Relaxed structures: P63/mmc Zn(0001) on Fm-3m Ag(111)

9 cells of Zn(0001) on 7 of Ag(111), with [2-1-10] along [2-31]; the film is strained by −3.1% and −3.1% in the plane and +6.7% along its normal. The learned potential PET-MAD placed the film on the substrate, for up to three pairs of terminations. DFT then relaxed up to 6 Å on each side of the interface, with the rest of the substrate held and the rest of the film rigid, and the same atoms of each slab alone.

The interface (Ag35Zn45), relaxed in r2SCAN+rVV10:
80
Lattice="-1.4434 7.5003 0 -5.7737 -5.0002 0 0 0 35.84" pbc="T T F"
Ag -5.772 -3.334 6.902
Ag -4.329 -0.834 6.902
Ag -1.442 -0.834 6.902
Ag -5.772 1.666 6.902
Ag -2.886 1.666 6.902
Ag -4.329 4.166 6.902
Ag -1.442 4.166 6.902
Ag -4.329 -2.504 9.261
Ag -5.773 -0.004 9.261
Ag -2.886 -0.004 9.261
Ag -4.329 2.496 9.261
Ag -1.442 2.496 9.261
Ag -2.886 4.996 9.261
Ag -1.442 7.497 9.261
Ag -5.774 -1.667 11.611
Ag -2.887 -1.667 11.611
Ag -4.33 0.833 11.611
Ag -1.443 0.833 11.611
Ag -5.774 3.333 11.611
Ag -2.887 3.333 11.611
Ag -1.443 5.834 11.611
Ag -4.332 -0.845 13.946
Ag -1.428 -0.818 13.948
Ag -2.904 1.683 13.94
Ag -1.446 4.177 13.931
Ag -5.764 -3.333 13.987
Ag -5.771 1.687 13.988
Ag -4.342 4.173 13.993
Ag -2.902 0.015 16.231
Ag -5.787 -0.003 16.265
Ag -1.468 2.517 16.255
Ag -2.89 5.026 16.277
Ag -4.348 -2.49 16.413
Ag -0.004 0.011 16.401
Ag -4.339 2.52 16.406
Zn -2.444 1.451 18.546
Zn -1.949 -1.064 18.57
Zn -4.368 -0.227 18.563
Zn -6.256 -1.881 18.682
Zn -6.791 0.638 18.692
Zn -2.938 3.909 18.721
Zn -5.83 -4.363 19.055
Zn -3.858 -2.709 19.094
Zn -4.857 2.251 19.071
Zn -2.928 0.045 20.92
Zn -1.48 4.211 21.067
Zn -4.856 -1.598 21.449
Zn -5.328 0.862 21.416
Zn -1.022 1.719 21.424
Zn -3.389 2.537 21.428
Zn -5.816 3.38 21.422
Zn -3.873 5.061 21.435
Zn -1.981 6.702 21.415
Zn -5.812 -4.389 23.854
Zn -3.887 -2.722 23.854
Zn -6.293 -1.889 23.854
Zn -1.963 -1.056 23.854
Zn -4.368 -0.222 23.854
Zn -6.774 0.611 23.854
Zn -2.444 1.444 23.854
Zn -4.849 2.278 23.854
Zn -2.925 3.944 23.854
Zn -4.848 -1.617 26.373
Zn -2.924 0.05 26.373
Zn -5.33 0.883 26.373
Zn -0.999 1.717 26.373
Zn -3.405 2.55 26.373
Zn -5.811 3.383 26.373
Zn -1.48 4.217 26.373
Zn -3.886 5.05 26.373
Zn -1.962 6.717 26.373
Zn -5.811 -4.391 28.893
Zn -3.886 -2.724 28.893
Zn -6.292 -1.89 28.893
Zn -1.961 -1.057 28.893
Zn -4.367 -0.224 28.893
Zn -6.773 0.61 28.893
Zn -2.443 1.443 28.893
Zn -4.848 2.276 28.893
Zn -2.924 3.943 28.893

The strained slab of P63/mmc Zn(0001) alone (Zn45), relaxed in r2SCAN+rVV10:
45
Lattice="-1.4434 7.5003 0 -5.7737 -5.0002 0 0 0 24" pbc="T T F"
Zn -5.819 -4.387 6.998
Zn -3.895 -2.72 6.998
Zn -6.301 -1.886 6.996
Zn -1.97 -1.053 6.996
Zn -4.376 -0.22 6.996
Zn -6.782 0.613 6.998
Zn -2.452 1.447 6.997
Zn -4.857 2.281 6.997
Zn -2.933 3.947 6.997
Zn -4.852 -1.604 9.537
Zn -2.927 0.063 9.538
Zn -5.333 0.896 9.52
Zn -1.003 1.729 9.519
Zn -3.408 2.563 9.537
Zn -5.814 3.397 9.538
Zn -1.484 4.23 9.539
Zn -3.89 5.063 9.52
Zn -1.965 6.73 9.536
Zn -5.811 -4.383 11.986
Zn -3.886 -2.716 11.986
Zn -6.292 -1.883 11.986
Zn -1.962 -1.049 11.986
Zn -4.367 -0.216 11.986
Zn -6.773 0.617 11.986
Zn -2.443 1.451 11.986
Zn -4.848 2.284 11.986
Zn -2.924 3.951 11.986
Zn -4.847 -1.61 14.505
Zn -2.923 0.056 14.505
Zn -5.329 0.89 14.505
Zn -0.998 1.723 14.505
Zn -3.404 2.557 14.505
Zn -5.81 3.39 14.505
Zn -1.479 4.223 14.505
Zn -3.885 5.057 14.505
Zn -1.96 6.723 14.505
Zn -5.809 -4.384 17.025
Zn -3.885 -2.717 17.025
Zn -6.291 -1.884 17.025
Zn -1.96 -1.051 17.025
Zn -4.366 -0.217 17.025
Zn -6.772 0.616 17.025
Zn -2.442 1.449 17.025
Zn -4.847 2.283 17.025
Zn -2.923 3.95 17.025
